Relaxed structures: P21/c GeS2(001) on P-3m1 AgScSe2(10-10)

1 cell of GeS2(001) on 4 of AgScSe2(10-10), with [100] along [0001]; the film is strained by −1.9% and −3.6% in the plane and +1.8% along its normal. The learned potential PET-MAD placed the film on the substrate, for up to three pairs of terminations. DFT then relaxed up to 6 Å on each side of the interface, with the rest of the substrate held and the rest of the film rigid, and the same atoms of each slab alone.

The interface (28 Ag, 32 Ge, 64 S, 28 Sc and 56 Se atoms), relaxed in r2SCAN+rVV10:
208
Lattice="0 6.591 0 -15.5403 0 0 0 0 60.48" pbc="T T F"
Se -13.597 1.601 7.493
Se -9.712 1.601 7.493
Se -5.827 1.601 7.493
Se -1.942 1.601 7.493
Sc -11.656 2.927 8.676
Sc -7.771 2.927 8.676
Sc -3.886 2.927 8.676
Sc -0.001 2.927 8.676
Ag -11.659 6.527 8.733
Ag -7.774 6.527 8.733
Ag -3.889 6.527 8.733
Ag -0.004 6.527 8.733
Se -13.6 4.685 9.588
Se -9.715 4.685 9.588
Se -5.829 4.685 9.588
Se -1.944 4.685 9.588
Se -11.655 1.694 10.972
Se -7.77 1.694 10.972
Se -3.885 1.694 10.972
Se 0 1.694 10.972
Ag -13.6 6.482 11.911
Ag -9.715 6.482 11.911
Ag -5.83 6.482 11.911
Ag -1.945 6.482 11.911
Sc -13.598 3.292 11.972
Sc -9.713 3.292 11.972
Sc -5.828 3.292 11.972
Sc -1.943 3.292 11.972
Se -11.655 4.833 13.085
Se -7.77 4.833 13.085
Se -3.885 4.833 13.085
Se 0 4.833 13.085
Se -13.598 1.758 14.206
Se -9.713 1.758 14.206
Se -5.828 1.758 14.206
Se -1.942 1.758 14.206
Ag -11.655 0 15.328
Ag -7.77 0 15.328
Ag -3.885 0 15.328
Ag 0 0 15.328
Sc -11.655 3.295 15.328
Sc -7.77 3.295 15.328
Sc -3.885 3.295 15.328
Sc 0 3.295 15.328
Se -13.598 4.833 16.449
Se -9.713 4.833 16.449
Se -5.828 4.833 16.449
Se -1.942 4.833 16.449
Se -11.655 1.758 17.571
Se -7.77 1.758 17.571
Se -3.885 1.758 17.571
Se 0 1.758 17.571
Ag -13.598 0 18.692
Ag -9.713 0 18.692
Ag -5.828 0 18.692
Ag -1.942 0 18.692
Sc -13.598 3.295 18.692
Sc -9.713 3.295 18.692
Sc -5.828 3.295 18.692
Sc -1.942 3.295 18.692
Se -11.655 4.833 19.814
Se -7.77 4.833 19.814
Se -3.885 4.833 19.814
Se 0 4.833 19.814
Se -13.598 1.758 20.935
Se -9.713 1.758 20.935
Se -5.828 1.758 20.935
Se -1.942 1.758 20.935
Ag -11.655 0 22.057
Ag -7.77 0 22.057
Ag -3.885 0 22.057
Ag 0 0 22.057
Sc -11.655 3.295 22.057
Sc -7.77 3.295 22.057
Sc -3.885 3.295 22.057
Sc 0 3.295 22.057
Se -13.598 4.833 23.178
Se -9.713 4.833 23.178
Se -5.828 4.833 23.178
Se -1.942 4.833 23.178
Se -11.655 1.758 24.3
Se -7.77 1.758 24.3
Se -3.885 1.758 24.3
Se 0 1.758 24.3
Sc -13.608 3.329 25.402
Sc -9.723 3.308 25.367
Sc -5.808 3.319 25.364
Sc -1.925 3.334 25.39
Ag -9.736 0.129 25.517
Ag -13.609 0.141 25.592
Ag -5.823 0.144 25.561
Ag -1.901 0.154 25.592
Se -7.783 4.912 26.32
Se -15.526 4.906 26.446
Se -11.653 4.908 26.41
Se -3.858 4.936 26.352
Se -13.598 1.946 27.833
Se -9.727 1.902 27.765
Se -5.784 1.947 27.762
Se -1.909 1.992 27.806
Ag -7.844 0.155 28.586
Ag -3.795 0.218 28.638
Sc -7.736 3.657 28.577
Ag -11.617 0.134 28.722
Ag -15.514 0.185 28.745
Sc -11.661 3.676 28.704
Sc -3.854 3.738 28.659
Sc -15.52 3.713 28.81
Se -5.846 5.156 29.537
Se -9.646 4.936 29.797
Se -13.55 5.114 29.833
Se -1.925 5.141 29.816
S -0.487 2.232 31.791
S -4.185 0.465 31.984
S -4.286 3.614 32.01
S -12.426 2.758 32.245
S -7.16 5.831 32.457
S -10.654 6.232 32.564
Ge -14.243 1.784 33.07
Ge -3.699 5.336 33.27
S -9.176 2.942 33.425
S -14.06 6.195 33.372
Ge -4.323 2.037 33.542
Ge -8.965 5.16 33.532
S -1.541 5.38 33.738
Ge -1.131 3.218 33.75
Ge -11.258 2.863 34.146
Ge -12.036 6.223 34.265
Ge -6.572 6.442 34.516
S -6.18 2.025 34.75
S -2.609 2.047 34.922
S -14.837 2.864 34.931
S -4.747 5.348 35.226
S -11.705 4.506 35.587
S -8.405 5.853 35.595
S -11.758 1.328 35.654
S -1.368 0.437 37.828
S -1.381 3.768 37.848
S -4.717 2.448 37.952
S -8.25 3.011 38.123
S -13.771 5.689 38.127
S -10.28 6.338 38.27
S -6.863 6.33 39.006
Ge -6.552 1.934 39.07
S -11.6 3.029 39.165
Ge -11.925 5.22 39.25
Ge -1.082 2.101 39.251
Ge -1.765 5.417 39.281
Ge -9.532 3.031 39.925
Ge -4.159 3.227 39.969
Ge -8.86 6.341 39.954
S -3.831 5.415 40.051
Ge -14.313 6.509 40.137
S -14.625 2.111 40.194
S -2.508 2.096 40.93
S -6.001 2.727 41.087
S -0.476 5.434 41.078
S -12.477 6.014 41.262
S -9.144 1.418 41.377
S -9.162 4.68 41.362
S -3.902 0.511 43.666
S -3.877 3.843 43.679
S -0.549 2.507 43.788
S -12.552 3.087 43.963
S -7.029 5.788 43.952
S -10.514 6.421 44.107
S -13.932 6.411 44.848
Ge -14.251 2.01 44.909
S -9.189 3.095 44.988
Ge -4.183 2.183 45.085
Ge -8.869 5.285 45.074
Ge -3.509 5.491 45.118
Ge -11.257 3.109 45.755
Ge -1.108 3.3 45.798
Ge -11.933 6.422 45.79
S -1.442 5.491 45.882
S -6.179 2.184 46.037
Ge -6.485 6.581 45.971
S -2.762 2.184 46.768
S -14.8 2.827 46.918
S -4.791 5.499 46.92
S -8.314 6.064 47.094
S -11.652 1.498 47.21
S -11.634 4.755 47.193
S -1.504 0.631 49.581
S -1.5 3.939 49.59
S -4.754 2.573 49.668
S -8.325 3.069 49.772
S -13.876 5.85 49.79
S -10.356 6.393 49.902
Ge -6.611 2.019 50.731
S -6.934 6.413 50.658
S -11.693 3.111 50.773
Ge -12.028 5.305 50.878
Ge -1.181 2.288 51.011
Ge -1.881 5.595 51.014
Ge -9.628 3.093 51.561
Ge -8.944 6.395 51.589
Ge -4.253 3.374 51.698
Ge -14.388 0.084 51.807
S -3.947 5.572 51.781
S -14.69 2.283 51.876
S -2.588 2.303 52.715
S -6.113 2.827 52.758
S -0.547 5.614 52.777
S -12.54 6.122 52.895
S -9.271 1.466 53.009
S -9.249 4.737 53

The strained slab of P21/c GeS2(001) alone (32 Ge and 64 S atoms), relaxed in r2SCAN+rVV10:
96
Lattice="0 6.591 0 -15.5403 0 0 0 0 34.56" pbc="T T F"
S -3.767 0.435 6.792
S -3.78 3.754 6.796
S -0.503 2.378 6.917
S -12.5 2.879 7.025
S -6.931 5.671 7.031
S -10.466 6.184 7.076
S -13.898 6.215 7.938
Ge -14.197 1.823 8.006
S -9.091 2.926 8.009
Ge -8.793 5.126 8.092
Ge -4.093 2.101 8.209
Ge -3.41 5.399 8.238
Ge -11.157 2.901 8.781
Ge -11.862 6.207 8.79
Ge -1.012 3.194 8.935
S -1.35 5.386 9.043
S -6.107 2.086 9.129
Ge -6.433 6.48 9.056
S -2.688 2.103 9.902
S -14.703 2.654 10.022
S -4.724 5.426 10.018
S -8.291 5.935 10.12
S -11.53 1.276 10.217
S -11.533 4.555 10.208
S -1.37 0.41 12.587
S -1.383 3.741 12.607
S -4.719 2.421 12.711
S -8.252 2.985 12.881
S -13.773 5.663 12.885
S -10.282 6.311 13.028
Ge -6.554 1.907 13.828
S -6.865 6.304 13.765
S -11.602 3.002 13.923
Ge -1.084 2.074 14.01
Ge -11.927 5.194 14.008
Ge -1.767 5.39 14.039
Ge -9.534 3.004 14.684
Ge -4.161 3.2 14.727
Ge -8.862 6.314 14.712
S -3.833 5.388 14.81
Ge -14.315 6.482 14.896
S -14.627 2.084 14.953
S -2.51 2.069 15.688
S -6.003 2.701 15.846
S -0.478 5.407 15.837
S -12.479 5.988 16.021
S -9.145 1.392 16.135
S -9.164 4.653 16.12
S -3.904 0.485 18.424
S -3.878 3.816 18.438
S -0.551 2.481 18.546
S -12.554 3.061 18.721
S -7.031 5.761 18.71
S -10.516 6.394 18.866
S -13.934 6.384 19.607
Ge -14.253 1.983 19.667
S -9.191 3.068 19.747
Ge -4.185 2.156 19.844
Ge -8.871 5.259 19.832
Ge -3.511 5.464 19.876
Ge -11.259 3.082 20.514
Ge -11.935 6.395 20.549
Ge -1.11 3.273 20.557
S -1.444 5.464 20.641
Ge -6.487 6.555 20.73
S -6.181 2.157 20.796
S -2.764 2.157 21.527
S -14.802 2.801 21.676
S -4.793 5.473 21.678
S -8.316 6.037 21.853
S -11.654 1.472 21.969
S -11.636 4.729 21.951
S -1.506 0.604 24.339
S -1.502 3.913 24.348
S -4.756 2.546 24.426
S -8.326 3.043 24.53
S -13.878 5.823 24.549
S -10.358 6.367 24.66
S -6.936 6.387 25.417
Ge -6.612 1.993 25.49
S -11.695 3.084 25.532
Ge -12.03 5.278 25.636
Ge -1.183 2.262 25.769
Ge -1.883 5.568 25.772
Ge -9.63 3.066 26.32
Ge -8.946 6.369 26.348
Ge -4.254 3.347 26.456
S -3.949 5.545 26.54
Ge -14.39 0.057 26.565
S -14.692 2.256 26.634
S -2.589 2.276 27.473
S -6.115 2.8 27.516
S -0.549 5.587 27.535
S -12.542 6.095 27.654
S -9.273 1.439 27.768
S -9.251 4.71 27.758
